Relaxed structures from a DFT study of an O vacancy holding one H in amorphous In-Ga-Zn oxide (In:Ga:Zn = 1:1:2)

They can include metastable forms and reference structures, such as a clean host or a free molecule. Learned potentials proposed many of the starting structures, and made any amorphous part.

A periodic cell (Ga18In18O90Zn36), relaxed in r2SCAN:
162
Lattice="12.8108 0 0 0 12.8108 0 0 0 12.8108" pbc="T T T"
Ga 1.483 0.201 0.038
Zn 0.278 4.29 0.271
O 6.819 5.187 0.281
O 11.943 5.876 0.347
Ga 3.239 3.237 0.527
Zn 7.337 7.093 0.545
O 3.885 9.101 0.532
O 8.701 10.31 0.613
O 2.452 1.619 0.653
O 2.074 4.653 0.745
Zn 1.94 8.585 0.746
Ga 9.14 12.104 0.744
In 4.375 11.297 0.769
O 5.075 0.485 0.926
O 12.097 2.678 0.998
Ga 6.807 0.838 1.102
O 4.466 5.978 1.382
Ga 11.472 9.855 1.37
Ga 10.514 3.53 1.505
O 7.159 2.622 1.637
O 0.566 12.553 1.575
O 10.8 8.222 1.925
In 11.574 0.682 2.018
In 5.9 4.427 2.012
Ga 2.742 5.823 2.031
O 0.472 9.598 2.022
O 4.27 3.143 2.12
Zn 5.014 8.54 2.065
Zn 3.62 1.048 2.21
O 9.893 1.974 2.201
Zn 11.513 6.396 2.168
O 1.834 7.389 2.215
O 7.015 7.972 2.185
Zn 7.611 9.924 2.183
O 10.712 11.399 2.172
O 8.024 12.701 2.161
O 5.751 10.466 2.342
O 3.372 11.869 2.526
O 10.33 4.922 2.634
In 1.458 11.238 2.95
In 8.273 1.77 3.388
O 7.053 5.217 3.508
Ga 0.644 8.259 3.503
O 2.508 4.94 3.625
Zn 10.03 8.369 3.661
Zn 5.088 11.628 3.678
O 12.689 6.462 3.86
O 4.774 7.908 3.868
Zn 9.851 11.48 3.885
O 2.933 1.556 4.039
Zn 3.546 3.379 3.968
O 8.762 9.827 3.972
O 11.839 0.818 4.08
Zn 9.07 4.983 4.068
O 6.053 0.649 4.213
In 6.764 7.206 4.213
O 2.009 9.293 4.373
O 11.93 8.808 4.561
O 8.976 0.302 4.736
In 0.932 1.329 4.721
O 0.308 3.455 4.727
Ga 1.016 5.163 4.651
O 9.495 6.803 4.671
O 1.2 12.018 4.802
O 8.332 3.292 4.942
Ga 3.439 8.28 5.032
Zn 6.605 4.127 5.237
Zn 4.339 0.898 5.281
O 4.175 11.698 5.389
Ga 7.296 0.147 5.513
O 4.742 3.662 5.467
Zn 10.809 0.374 5.675
In 11.365 6.635 5.741
O 2.82 6.698 5.653
O 10.581 11.18 5.727
O 7.079 8.515 5.8
Ga 8.309 9.878 5.812
Zn 4.33 5.571 5.995
O 6.246 5.929 6.003
O 7.081 11.225 5.953
Ga 11.745 9.823 6.106
In 2.311 10.889 6.119
O 0.438 5.579 6.425
Zn 5.341 10.594 6.54
In 12.219 3.39 6.624
O 3.807 9.321 6.599
O 10.639 4.916 6.73
O 0.761 1.559 6.762
Zn 8.743 2.575 6.841
O 7.235 1.3 6.912
O 10.581 1.867 6.898
O 11.061 8.287 7.044
O 0.444 10.276 7.041
O 4.097 1.292 7.142
Zn 6.858 7.28 7.248
Zn 1.935 6.349 7.378
Zn 4.123 3.207 7.488
O 8.849 9.847 7.626
O 3.526 5.005 7.764
Zn 2.235 1.054 7.861
Zn 9.44 5.335 8.15
O 2.335 11.818 8.218
O 5.624 11.297 8.334
In 5.83 0.761 8.383
O 8.323 3.761 8.393
O 8.516 7.039 8.426
Ga 9.817 8.443 8.405
Zn 3.936 8.673 8.477
Zn 11.357 1.405 8.634
Ga 0.536 11.307 8.564
O 12.456 3.143 8.691
O 2.319 7.643 8.7
O 5.56 7.59 8.675
O 5.425 2.822 8.984
In 7.733 10.933 9.014
O 12.045 12.494 8.995
Zn 4.497 5.936 9.116
O 2.53 2.145 9.427
Zn 3.962 11.543 9.45
O 7.434 0.061 9.624
Ga 6.87 3.743 9.575
In 12.354 4.83 9.8
O 10.282 5.134 10.07
O 6.212 5.382 10.142
O 10.548 8.525 10.071
O 0.169 6.676 10.233
In 7.179 7.321 10.183
O 3.771 9.687 10.235
O 0.367 10.422 10.185
O 4.702 0.356 10.259
Zn 0.911 2.165 10.277
Zn 9.501 3.362 10.327
O 7.632 9.333 10.29
O 10.424 1.694 10.384
Ga 1.943 7.155 10.438
Zn 4.119 2.243 10.498
O 9.587 11.407 10.55
Zn 8.924 0.525 10.796
O 3.431 6.179 10.777
Zn 12.343 8.642 10.834
O 7.715 2.876 10.952
In 11.616 11.812 11.046
Zn 2.045 10.251 11.151
O 0.009 3.506 11.332
Zn 6.227 12.47 11.263
O 0.286 0.612 11.495
In 9.321 9.502 11.577
O 1.434 8.441 11.716
Ga 4.907 9.182 11.676
O 5.852 7.617 11.879
Zn 11.568 1.935 12.018
O 4.393 3.506 11.954
In 10.235 5.945 12.043
O 8.696 7.307 11.961
O 5.685 10.79 12.029
In 4.936 5.598 12.063
O 11.443 9.922 12.325
O 7.757 0.264 12.402
O 2.547 11.576 12.418
Zn 7.805 3.521 12.736
O 9.705 3.984 12.68
O 10.643 0.14 12.792

A periodic cell (Ga18HIn18O89Zn36, charge +1), relaxed in r2SCAN:
162
Lattice="12.8108 0 0 0 12.8108 0 0 0 12.8108" pbc="T T T"
Zn 0.293 4.278 0.274
O 6.848 5.166 0.278
O 11.949 5.854 0.354
Ga 3.263 3.216 0.528
O 3.844 9.129 0.545
Zn 7.352 7.08 0.562
O 8.733 10.295 0.625
O 2.448 1.609 0.694
O 2.102 4.638 0.709
In 4.399 11.292 0.73
Ga 9.15 12.095 0.745
Zn 1.92 8.543 0.759
O 5.078 0.473 0.939
O 12.111 2.663 1.001
Ga 6.816 0.829 1.087
O 4.488 5.99 1.384
Ga 11.482 9.831 1.374
O 0.591 12.431 1.482
O 7.179 2.604 1.643
Ga 10.527 3.496 1.564
In 11.624 0.661 1.989
In 5.934 4.433 2.019
Ga 2.759 5.792 2.013
O 10.798 8.207 1.952
O 0.474 9.574 2.028
O 4.311 3.135 2.106
Zn 4.992 8.529 2.076
O 8.021 12.677 2.149
Zn 3.646 1.027 2.224
Zn 11.517 6.385 2.164
O 1.834 7.349 2.23
O 7.014 7.99 2.192
Zn 7.613 9.95 2.169
O 10.749 11.387 2.159
O 9.932 1.945 2.283
O 5.746 10.441 2.303
O 3.353 11.829 2.464
O 10.35 4.916 2.669
In 1.448 11.214 2.993
In 8.252 1.721 3.415
O 7.061 5.276 3.504
Ga 0.609 8.233 3.488
O 2.536 4.88 3.587
Zn 5.091 11.588 3.635
Zn 9.986 8.389 3.671
O 12.695 6.436 3.887
O 4.775 7.959 3.919
Zn 9.942 11.446 3.882
O 12.011 0.758 4.028
Zn 3.62 3.363 3.967
O 8.726 9.85 3.988
O 3.091 1.515 4.093
Zn 9.064 4.996 4.069
In 6.825 7.309 4.225
O 6.185 0.455 4.283
O 1.951 9.277 4.368
O 11.893 8.779 4.55
O 9.093 0.305 4.704
In 1.05 1.363 4.72
O 0.394 3.457 4.731
Ga 1.097 5.184 4.682
O 9.345 6.858 4.698
O 1.385 12.055 4.841
O 8.321 3.287 4.942
Ga 3.336 8.219 4.997
Zn 6.674 4.252 5.228
Zn 4.491 0.757 5.311
O 4.83 3.743 5.444
O 4.324 11.515 5.427
Ga 7.483 12.611 5.52
Zn 10.925 0.405 5.613
O 2.741 6.606 5.591
In 11.352 6.635 5.698
O 10.702 11.216 5.702
O 6.852 8.87 5.843
Ga 8.215 10.217 5.803
Zn 4.37 5.645 5.988
O 6.284 6.094 5.974
Ga 11.774 9.799 6.102
In 2.367 10.882 6.205
Zn 5.369 10.107 6.311
O 0.426 5.535 6.455
In 12.238 3.414 6.602
O 3.671 9.193 6.637
O 10.619 4.92 6.663
O 0.785 1.591 6.758
Zn 8.725 2.463 6.778
O 7.316 1.069 6.875
O 10.622 1.879 6.862
O 11.133 8.251 7.044
O 0.473 10.267 7.044
O 4.133 1.273 7.134
Zn 6.871 7.443 7.239
H 6.73 11.498 7.2
Zn 4.301 3.221 7.337
Zn 1.932 6.29 7.389
O 8.913 9.852 7.559
O 3.59 4.978 7.731
Zn 2.259 1.092 7.795
O 6.102 11.208 7.894
Zn 9.394 5.325 8.064
O 8.323 3.717 8.335
O 2.25 11.893 8.319
In 5.877 0.711 8.371
O 8.512 7.053 8.363
Ga 9.853 8.414 8.353
Zn 11.352 1.389 8.602
Zn 3.902 8.687 8.558
Ga 0.47 11.303 8.562
O 12.516 3.134 8.689
O 2.341 7.543 8.718
O 5.57 7.613 8.674
O 5.458 2.813 8.925
O 11.958 12.458 9.002
Zn 4.492 5.962 9.107
In 8.106 10.938 9.13
Ga 6.89 3.752 9.549
O 7.471 0.01 9.629
O 2.536 1.629 9.699
In 12.326 4.845 9.776
O 10.254 5.136 10.036
O 10.554 8.552 10.029
O 6.231 5.381 10.121
Zn 3.086 12.482 10.108
O 4.859 0.394 10.239
Zn 0.848 2.182 10.246
Zn 9.495 3.358 10.211
O 0.163 6.67 10.247
In 7.19 7.322 10.175
O 0.363 10.415 10.195
O 7.693 9.315 10.309
O 3.77 9.515 10.299
O 10.428 1.709 10.357
Zn 4.245 2.3 10.479
Ga 1.952 7.11 10.469
O 9.606 11.405 10.626
Zn 8.905 0.612 10.838
O 3.436 6.113 10.786
Zn 12.343 8.618 10.812
O 7.734 2.869 10.924
Zn 2.092 10.135 11.055
In 11.633 11.802 11.086
Zn 6.289 12.324 11.22
O 0.007 3.53 11.316
O 0.243 0.625 11.496
In 9.363 9.423 11.632
O 1.413 8.406 11.735
Ga 4.902 9.129 11.688
O 5.888 7.59 11.905
Zn 11.531 1.971 12.017
O 4.419 3.497 11.953
O 8.727 7.268 11.977
O 2.658 11.798 12
In 4.962 5.592 12.069
In 10.236 5.87 12.055
O 5.726 10.721 12.058
O 11.45 9.889 12.33
O 7.759 0.239 12.397
Zn 7.83 3.497 12.727
O 9.734 3.921 12.717
Ga 1.485 0.228 12.808
O 10.637 0.154 12.795

A periodic cell (Ga18HIn18O89Zn36, charge +1), relaxed in HSE06:
162
Lattice="12.8108 0 0 0 12.8108 0 0 0 12.8108" pbc="T T T"
Ga 1.485 0.224 0.004
Zn 0.274 4.279 0.265
O 6.825 5.171 0.289
O 11.916 5.848 0.337
Ga 3.257 3.222 0.538
O 3.826 9.153 0.538
Zn 7.328 7.088 0.557
O 8.73 10.296 0.612
O 2.462 1.604 0.679
O 2.076 4.615 0.743
In 4.397 11.312 0.717
Zn 1.908 8.533 0.751
Ga 9.158 12.087 0.753
O 5.092 0.471 0.961
O 12.099 2.651 0.995
Ga 6.827 0.825 1.097
O 4.463 5.951 1.385
Ga 11.484 9.829 1.376
Ga 10.514 3.477 1.538
O 0.6 12.442 1.496
O 7.176 2.601 1.659
In 11.625 0.651 1.988
In 5.924 4.431 2.018
Ga 2.74 5.781 2.028
O 10.801 8.22 1.971
O 0.478 9.582 2.029
O 4.307 3.144 2.114
Zn 4.984 8.603 2.069
Zn 3.633 1.03 2.223
Zn 11.489 6.386 2.153
O 1.819 7.339 2.22
O 6.991 7.997 2.197
Zn 7.629 9.939 2.173
O 10.745 11.385 2.155
O 8.035 12.686 2.15
O 9.94 1.931 2.276
O 5.763 10.475 2.277
O 3.348 11.825 2.445
O 10.309 4.909 2.606
In 1.456 11.21 2.993
In 8.275 1.726 3.413
O 7.043 5.305 3.489
Ga 0.613 8.23 3.486
O 2.502 4.877 3.61
Zn 5.1 11.613 3.615
Zn 10.026 8.377 3.716
O 12.672 6.434 3.864
O 4.745 8.031 3.9
Zn 9.947 11.436 3.888
O 12.014 0.719 4.019
Zn 3.618 3.369 3.973
Zn 9.057 5.022 4.028
O 8.743 9.833 3.995
O 3.069 1.526 4.091
In 6.72 7.324 4.206
O 6.184 0.465 4.284
O 1.947 9.285 4.357
Ga 0.998 5.11 4.605
O 11.925 8.782 4.565
O 9.088 0.307 4.699
In 1.033 1.357 4.71
O 0.275 3.416 4.688
O 9.482 6.808 4.727
O 1.401 12.06 4.829
O 8.329 3.296 4.923
Ga 3.334 8.264 5.016
Zn 6.687 4.267 5.209
Zn 4.476 0.757 5.309
O 4.849 3.746 5.433
O 4.315 11.525 5.403
Ga 7.478 12.62 5.51
Zn 10.915 0.403 5.606
O 2.83 6.65 5.612
In 11.388 6.617 5.747
O 10.71 11.211 5.704
O 6.837 8.87 5.825
Ga 8.203 10.209 5.795
Zn 4.396 5.638 6.005
O 6.306 6.111 5.952
Ga 11.788 9.802 6.105
In 2.365 10.913 6.21
Zn 5.371 10.146 6.315
O 0.471 5.51 6.389
In 12.253 3.4 6.624
O 3.664 9.248 6.648
O 0.852 1.653 6.733
Zn 8.728 2.469 6.78
O 10.713 4.941 6.801
O 7.33 1.059 6.884
O 10.63 1.874 6.863
O 0.478 10.294 7.043
O 4.162 1.269 7.139
O 11.15 8.26 7.055
Zn 6.883 7.45 7.233
H 6.759 11.514 7.221
Zn 4.336 3.215 7.329
Zn 1.97 6.264 7.344
O 8.899 9.841 7.556
O 3.618 4.962 7.736
Zn 2.286 1.102 7.802
O 6.117 11.22 7.891
Zn 9.398 5.322 8.116
O 8.307 3.727 8.331
O 2.245 11.909 8.318
In 5.901 0.72 8.381
O 8.513 7.061 8.376
Ga 9.857 8.413 8.351
Zn 11.325 1.39 8.618
Zn 3.892 8.686 8.552
Ga 0.474 11.313 8.567
O 12.527 3.119 8.704
O 2.367 7.495 8.71
O 5.572 7.618 8.664
O 5.472 2.814 8.927
O 11.973 12.47 9.016
Zn 4.475 5.974 9.121
In 8.114 10.918 9.13
Ga 6.887 3.773 9.545
O 7.486 12.792 9.627
O 2.547 1.636 9.709
In 12.301 4.821 9.791
O 10.549 8.549 10.028
O 10.248 5.119 10.075
O 6.23 5.398 10.126
Zn 3.1 12.501 10.115
O 4.877 0.404 10.231
Zn 0.85 2.172 10.243
O 0.17 6.639 10.21
In 7.167 7.337 10.17
O 0.358 10.412 10.188
Zn 9.471 3.35 10.285
O 7.705 9.312 10.316
O 3.755 9.505 10.297
O 10.413 1.705 10.367
Zn 4.259 2.31 10.48
Ga 1.946 7.09 10.454
O 9.626 11.383 10.61
Zn 8.929 0.555 10.845
O 3.429 6.108 10.806
Zn 12.343 8.601 10.793
O 7.695 2.89 10.93
Zn 2.082 10.124 11.06
In 11.642 11.783 11.086
Zn 6.298 12.329 11.22
O 0.007 3.518 11.316
O 0.245 0.606 11.502
In 9.37 9.416 11.632
O 1.405 8.384 11.72
Ga 4.88 9.135 11.689
O 5.869 7.597 11.901
Zn 11.547 1.942 12.013
O 4.404 3.51 11.963
O 8.722 7.27 11.989
O 5.695 10.729 12.041
O 2.649 11.798 11.992
In 4.952 5.593 12.075
In 10.199 5.858 12.073
O 11.448 9.886 12.333
O 7.762 0.238 12.405
Zn 7.799 3.498 12.734
O 9.708 3.905 12.7
O 10.641 0.131 12.789

A periodic cell (Ga18HIn18O89Zn36, charge +1), relaxed in r2SCAN:
162
Lattice="12.8108 0 0 0 12.8108 0 0 0 12.8108" pbc="T T T"
Ga 1.514 0.231 0.029
Zn 0.308 4.317 0.25
O 6.798 5.17 0.297
O 11.977 5.903 0.335
O 3.832 9.063 0.441
Ga 3.264 3.184 0.555
Zn 7.415 7.049 0.551
O 8.753 10.323 0.599
O 2.134 4.658 0.686
Zn 1.902 8.613 0.733
In 4.374 11.274 0.713
O 2.497 1.569 0.8
Ga 9.17 12.124 0.772
O 5.084 0.45 1.021
O 12.095 2.722 0.997
Ga 6.822 0.817 1.198
O 4.485 6.166 1.448
Ga 11.444 9.881 1.37
O 0.521 12.532 1.498
Ga 10.508 3.55 1.553
O 7.173 2.625 1.686
Zn 5.021 8.247 1.851
In 11.587 0.742 2.031
Ga 2.718 5.861 1.968
O 10.758 8.263 1.952
O 4.328 3.251 2.085
In 5.957 4.483 2.087
Zn 11.499 6.454 2.127
O 0.429 9.615 2.075
Zn 7.618 9.918 2.112
O 5.755 10.329 2.083
O 1.797 7.415 2.202
O 7.052 7.944 2.177
O 10.714 11.436 2.164
O 8.072 12.68 2.208
Zn 3.697 0.886 2.344
O 9.924 2.025 2.35
O 3.331 11.639 2.539
O 10.35 4.984 2.643
In 1.335 11.304 2.958
In 8.232 1.795 3.504
O 7.11 5.382 3.5
Ga 0.605 8.258 3.515
O 2.436 4.976 3.551
Zn 4.706 10.574 3.591
Zn 9.989 8.453 3.692
Zn 3.481 3.448 3.834
Zn 9.802 11.507 3.847
O 12.639 6.467 3.851
O 4.822 8.388 3.887
O 8.653 9.856 3.985
O 12.085 0.696 4.055
O 3.153 1.569 4.101
Zn 9.105 5.069 4.067
In 6.881 7.425 4.253
O 6.387 0.875 4.403
O 1.958 9.186 4.488
Ga 0.957 5.143 4.592
O 11.882 8.778 4.598
O 9.122 0.354 4.745
O 0.336 3.413 4.701
O 9.33 6.924 4.723
In 1.122 1.338 4.756
O 1.469 12.03 4.848
O 8.41 3.4 4.999
Ga 3.431 8.182 5.059
O 4.926 3.712 5.183
Zn 6.761 4.352 5.217
H 4.476 12.281 5.224
Zn 4.929 1.714 5.326
O 4.395 11.324 5.333
Zn 10.932 0.401 5.606
O 2.961 6.567 5.648
Ga 7.495 12.688 5.6
In 11.333 6.686 5.73
O 10.601 11.202 5.687
Ga 8.198 10.302 5.831
O 6.855 8.92 5.92
O 6.276 6.144 5.956
Zn 4.433 5.418 6.075
Ga 11.682 9.819 6.135
In 2.269 10.716 6.175
O 0.458 5.573 6.374
In 12.255 3.405 6.605
Zn 5.5 10.222 6.636
O 10.668 4.965 6.726
O 3.746 9.226 6.656
O 0.878 1.597 6.774
Zn 8.778 2.539 6.82
O 10.662 1.891 6.861
O 7.432 1.113 6.983
O 4.205 1.327 7.085
O 11.05 8.29 7.076
O 0.385 10.279 7.069
Zn 1.965 6.283 7.336
Zn 6.874 7.447 7.259
O 8.843 9.927 7.609
Zn 2.333 0.908 7.774
O 3.574 4.955 7.799
Zn 3.815 3.096 7.999
Zn 9.415 5.351 8.115
O 5.761 11.275 8.215
O 2.378 11.747 8.185
In 5.911 0.75 8.361
O 8.325 3.756 8.383
O 8.499 7.074 8.394
Ga 9.785 8.491 8.399
Zn 3.873 8.587 8.518
Zn 11.349 1.425 8.62
Ga 0.538 11.321 8.575
O 12.52 3.15 8.674
O 2.28 7.542 8.702
O 5.561 7.604 8.698
O 12.091 12.546 9.012
O 5.465 2.756 9.076
Zn 4.524 5.944 9.146
In 7.878 10.997 9.104
O 2.636 2.12 9.357
Zn 4.08 11.455 9.391
Ga 6.895 3.734 9.6
O 7.446 0.092 9.703
In 12.345 4.837 9.78
O 10.278 5.14 10.051
O 10.556 8.561 10.051
O 4.728 0.277 10.215
Zn 0.953 2.191 10.171
O 6.226 5.375 10.153
In 7.202 7.318 10.2
O 3.76 9.662 10.194
O 0.374 10.456 10.197
Zn 9.509 3.373 10.299
O 0.138 6.669 10.277
O 7.694 9.322 10.277
O 10.456 1.721 10.381
Ga 1.917 7.119 10.466
Zn 4.199 2.109 10.603
O 9.609 11.444 10.565
O 3.449 6.196 10.8
Zn 12.346 8.666 10.818
Zn 8.937 0.595 10.879
O 7.754 2.88 10.978
Zn 2.06 10.261 11.148
In 11.643 11.861 11.065
O 0.086 3.522 11.302
Zn 6.266 12.456 11.287
O 0.347 0.676 11.469
Ga 4.893 9.147 11.643
In 9.363 9.503 11.583
O 1.415 8.455 11.695
O 4.375 3.474 11.946
O 5.874 7.604 11.892
O 5.66 10.77 11.944
Zn 11.625 1.985 12.001
In 10.268 5.926 12.033
O 8.73 7.29 11.955
In 4.943 5.579 12.081
O 11.464 9.948 12.327
O 2.577 11.62 12.368
O 7.746 0.282 12.46
O 9.703 4 12.726
O 10.645 0.197 12.786
Zn 7.813 3.487 12.78

A periodic cell (Ga18HIn18O89Zn36, charge +1), relaxed in HSE06:
162
Lattice="12.8108 0 0 0 12.8108 0 0 0 12.8108" pbc="T T T"
Ga 1.525 0.229 0.012
Zn 0.274 4.399 0.116
O 6.758 5.183 0.31
O 11.95 5.975 0.325
O 3.798 9.082 0.402
Ga 3.245 3.205 0.557
Zn 7.379 7.056 0.554
O 8.742 10.324 0.61
O 2.093 4.656 0.687
Zn 1.873 8.569 0.691
In 4.369 11.278 0.691
O 2.516 1.57 0.771
Ga 9.178 12.116 0.8
O 12.092 2.741 0.942
O 5.095 0.436 1.022
Ga 6.827 0.819 1.195
O 4.47 6.165 1.442
Ga 11.392 9.849 1.395
Ga 10.499 3.523 1.498
O 0.539 12.549 1.494
O 7.166 2.629 1.689
Zn 4.964 8.274 1.803
In 11.595 0.733 2.006
Ga 2.707 5.854 1.962
O 10.712 8.264 2.044
O 4.33 3.285 2.066
In 5.962 4.495 2.103
Zn 11.473 6.452 2.139
O 0.392 9.598 2.091
Zn 7.616 9.887 2.125
O 5.746 10.334 2.072
O 1.849 7.438 2.201
O 6.987 7.944 2.187
O 10.706 11.429 2.179
O 8.064 12.691 2.207
Zn 3.685 0.883 2.316
O 9.932 2.002 2.31
O 10.295 4.971 2.541
O 3.307 11.638 2.501
In 1.323 11.28 2.925
In 8.267 1.768 3.493
O 2.437 4.96 3.543
O 7.112 5.43 3.503
Ga 0.608 8.244 3.514
Zn 4.678 10.62 3.561
Zn 3.514 3.451 3.825
O 12.671 6.464 3.768
Zn 10.067 8.344 3.858
O 4.736 8.422 3.852
Zn 9.864 11.438 3.902
O 12.102 0.725 4.019
Zn 9.135 5.076 4.021
O 8.71 9.771 4.042
O 3.163 1.575 4.078
In 6.623 7.43 4.217
O 6.424 0.884 4.412
Ga 0.899 5.101 4.482
O 1.937 9.202 4.49
O 9.141 0.324 4.736
In 1.143 1.321 4.7
O 0.268 3.395 4.679
O 11.95 8.725 4.694
O 1.472 12.022 4.802
O 9.68 6.724 4.896
O 8.454 3.396 4.957
O 4.987 3.715 5.14
Ga 3.389 8.22 5.074
Zn 6.828 4.374 5.238
H 4.457 12.296 5.245
Zn 4.964 1.729 5.326
O 4.377 11.342 5.317
Zn 10.953 0.432 5.582
O 3.055 6.582 5.642
Ga 7.514 12.67 5.584
O 10.719 11.241 5.69
Ga 8.123 10.252 5.807
O 6.283 6.162 5.933
O 6.775 8.9 5.883
In 11.485 6.666 5.964
Zn 4.467 5.381 6.069
Ga 11.726 9.83 6.171
In 2.248 10.753 6.171
O 0.534 5.572 6.274
In 12.367 3.32 6.632
Zn 5.456 10.247 6.634
O 0.985 1.623 6.706
O 3.703 9.265 6.664
Zn 8.761 2.516 6.807
O 10.682 1.93 6.852
O 7.471 1.05 6.999
O 4.255 1.328 7.086
O 0.423 10.292 7.105
O 11.091 8.347 7.164
Zn 2.037 6.246 7.284
Zn 6.855 7.45 7.26
O 11.062 5.116 7.412
O 8.803 9.908 7.577
Zn 2.377 0.925 7.793
O 3.616 4.938 7.785
Zn 3.86 3.087 8.031
O 8.101 3.884 8.113
Zn 9.328 5.34 8.229
O 5.766 11.282 8.209
O 2.373 11.778 8.192
In 5.942 0.754 8.376
O 8.466 7.109 8.405
Ga 9.764 8.505 8.418
Zn 3.83 8.583 8.518
Zn 11.325 1.426 8.647
Ga 0.542 11.343 8.604
O 12.58 3.064 8.672
O 2.277 7.48 8.689
O 5.536 7.617 8.694
O 12.062 12.532 9.015
O 5.495 2.742 9.099
In 7.862 10.976 9.078
Zn 4.508 5.954 9.161
O 2.666 2.137 9.373
Zn 4.085 11.473 9.392
Ga 6.924 3.772 9.537
In 12.124 4.889 9.493
O 7.462 0.054 9.702
O 10.139 5.128 10.141
O 10.52 8.535 10.077
O 4.756 0.281 10.215
Zn 0.979 2.359 10.154
O 6.225 5.392 10.152
O 0.085 6.605 10.214
In 7.173 7.337 10.202
O 3.743 9.678 10.177
O 0.358 10.464 10.217
O 7.692 9.328 10.273
O 10.449 1.7 10.408
Ga 1.853 7.036 10.433
Zn 4.235 2.114 10.615
O 9.627 11.412 10.55
Zn 9.594 3.365 10.713
O 3.415 6.172 10.806
Zn 12.325 8.643 10.8
Zn 8.963 0.527 10.873
O 7.736 2.929 10.939
In 11.645 11.847 11.075
O 12.763 3.636 11.189
Zn 2.045 10.225 11.154
Zn 6.285 12.447 11.291
O 0.377 0.685 11.45
Ga 4.867 9.156 11.619
In 9.347 9.512 11.591
O 1.388 8.402 11.655
O 5.838 7.612 11.878
O 5.643 10.767 11.929
Zn 11.722 1.968 11.964
O 4.36 3.491 11.957
In 10.258 5.989 12.048
O 8.702 7.317 11.982
In 4.923 5.582 12.074
O 11.435 9.917 12.353
O 2.57 11.609 12.357
O 7.758 0.291 12.463
O 9.647 4.023 12.707
O 10.658 0.152 12.787
Zn 7.723 3.499 12.764

A periodic cell (Ga18HIn18O89Zn36, charge +1), relaxed in r2SCAN:
162
Lattice="12.8108 0 0 0 12.8108 0 0 0 12.8108" pbc="T T T"
O 10.634 0.206 0.006
Ga 1.465 0.168 0.093
Zn 0.265 4.361 0.22
O 6.803 5.169 0.204
O 11.892 5.907 0.422
Ga 3.201 3.235 0.492
Zn 7.314 7.068 0.501
O 3.869 9.089 0.49
O 2.436 1.611 0.622
O 8.677 10.369 0.644
O 2.072 4.682 0.681
Zn 1.932 8.611 0.751
In 4.349 11.287 0.766
Ga 9.141 12.159 0.769
O 5.069 0.475 0.9
O 12.123 2.754 0.986
Ga 6.79 0.869 1.094
O 4.456 6.016 1.31
Ga 11.448 9.9 1.439
O 7.183 2.639 1.596
Ga 10.591 3.669 1.574
O 0.563 12.55 1.635
In 5.843 4.375 1.895
In 11.607 0.743 2.027
Ga 2.745 5.835 1.982
Zn 4.96 8.449 2.012
O 4.227 3.095 2.079
O 6.964 7.979 2.112
O 10.778 8.281 2.076
O 0.437 9.618 2.097
Zn 7.499 9.97 2.127
Zn 3.619 1.054 2.193
O 9.983 2.072 2.216
Zn 11.508 6.439 2.247
O 1.869 7.42 2.219
O 10.693 11.463 2.196
O 8.028 12.8 2.181
O 5.648 10.419 2.307
O 3.351 11.888 2.542
O 10.41 4.946 2.849
In 1.45 11.251 3.021
In 8.361 1.871 3.325
O 6.748 5.091 3.51
Ga 0.672 8.274 3.524
Zn 9.54 8.301 3.474
O 2.592 4.936 3.568
Zn 4.97 11.465 3.7
O 12.776 6.473 3.883
O 4.752 7.899 3.874
O 8.509 9.982 3.93
Zn 9.806 11.439 3.89
Zn 3.602 3.367 3.968
O 11.897 0.895 4.091
O 2.972 1.547 4.068
In 6.703 7.109 4.12
O 5.926 0.476 4.261
Zn 9.296 4.989 4.438
O 8.768 6.862 4.42
O 2.045 9.325 4.365
O 8.937 0.292 4.732
O 0.471 3.529 4.747
Ga 1.181 5.26 4.701
In 0.98 1.369 4.777
O 12.084 8.717 4.778
O 1.329 12.07 4.875
O 8.289 3.26 4.986
Ga 3.394 8.224 5.026
Zn 6.571 4.184 5.216
Zn 4.209 0.719 5.335
Ga 7.266 0.335 5.417
O 4.729 3.685 5.527
O 4.287 11.517 5.491
O 2.683 6.622 5.6
Zn 10.866 0.374 5.655
H 9.722 8.534 5.67
O 10.674 11.226 5.67
In 11.626 6.864 5.825
Ga 8.554 9.531 5.832
Zn 4.307 5.595 5.985
O 6.2 6.067 6.005
O 6.787 9.008 5.982
Ga 11.763 9.864 6.2
In 2.338 10.837 6.186
O 10.441 5.158 6.282
In 12.166 3.474 6.486
O 0.406 5.58 6.51
O 3.714 9.184 6.642
Zn 5.419 10.283 6.56
O 0.712 1.601 6.818
O 10.593 1.905 6.82
Zn 8.756 2.537 6.844
O 7.326 1.135 6.988
O 0.468 10.356 7.093
O 4.074 1.277 7.16
Zn 6.778 7.45 7.211
O 11.278 8.347 7.315
Zn 1.941 6.31 7.447
Zn 4.149 3.214 7.455
O 8.915 10.005 7.662
O 3.529 5.027 7.759
Zn 2.199 1.089 7.899
Zn 9.401 5.442 7.955
O 5.753 11.306 8.183
O 2.366 11.845 8.248
O 8.351 3.821 8.297
O 8.508 7.155 8.326
In 5.803 0.737 8.388
O 12.163 3.347 8.524
Ga 9.843 8.542 8.466
Zn 3.848 8.613 8.533
Zn 11.47 1.482 8.576
Ga 0.557 11.366 8.616
O 5.531 7.628 8.694
O 2.197 7.652 8.739
O 5.461 2.82 8.951
O 12.073 12.569 9.027
Zn 4.526 5.936 9.102
In 7.819 11.01 9.101
Zn 4.021 11.513 9.379
O 2.497 2.198 9.455
Ga 6.906 3.76 9.537
O 7.393 0.12 9.678
In 12.361 4.882 9.762
O 10.261 5.224 9.975
Zn 9.574 3.413 10.108
O 6.237 5.394 10.083
O 4.68 0.334 10.23
In 7.199 7.343 10.154
O 10.53 8.558 10.154
O 3.774 9.716 10.214
O 0.344 10.485 10.234
O 7.649 9.354 10.294
O 10.444 1.735 10.353
O 0.122 6.674 10.398
Zn 1.019 2.107 10.509
Zn 4.135 2.246 10.472
Ga 1.903 7.151 10.492
O 9.561 11.462 10.59
O 3.418 6.188 10.738
Zn 8.893 0.654 10.814
O 7.825 2.924 10.883
Zn 12.328 8.706 10.897
Zn 2.052 10.273 11.14
In 11.584 11.873 11.068
O 12.806 3.529 11.278
Zn 6.204 12.488 11.296
O 0.261 0.627 11.577
In 9.301 9.533 11.631
O 1.423 8.483 11.729
Ga 4.91 9.186 11.658
O 5.847 7.617 11.826
O 4.383 3.504 11.932
Zn 11.495 2.015 12.036
In 4.922 5.608 12.016
In 10.264 5.987 11.979
O 8.692 7.321 11.951
O 5.678 10.795 12.026
O 7.754 0.294 12.412
O 11.417 9.958 12.394
O 2.524 11.557 12.454
Zn 7.885 3.556 12.688
O 9.745 4.08 12.762
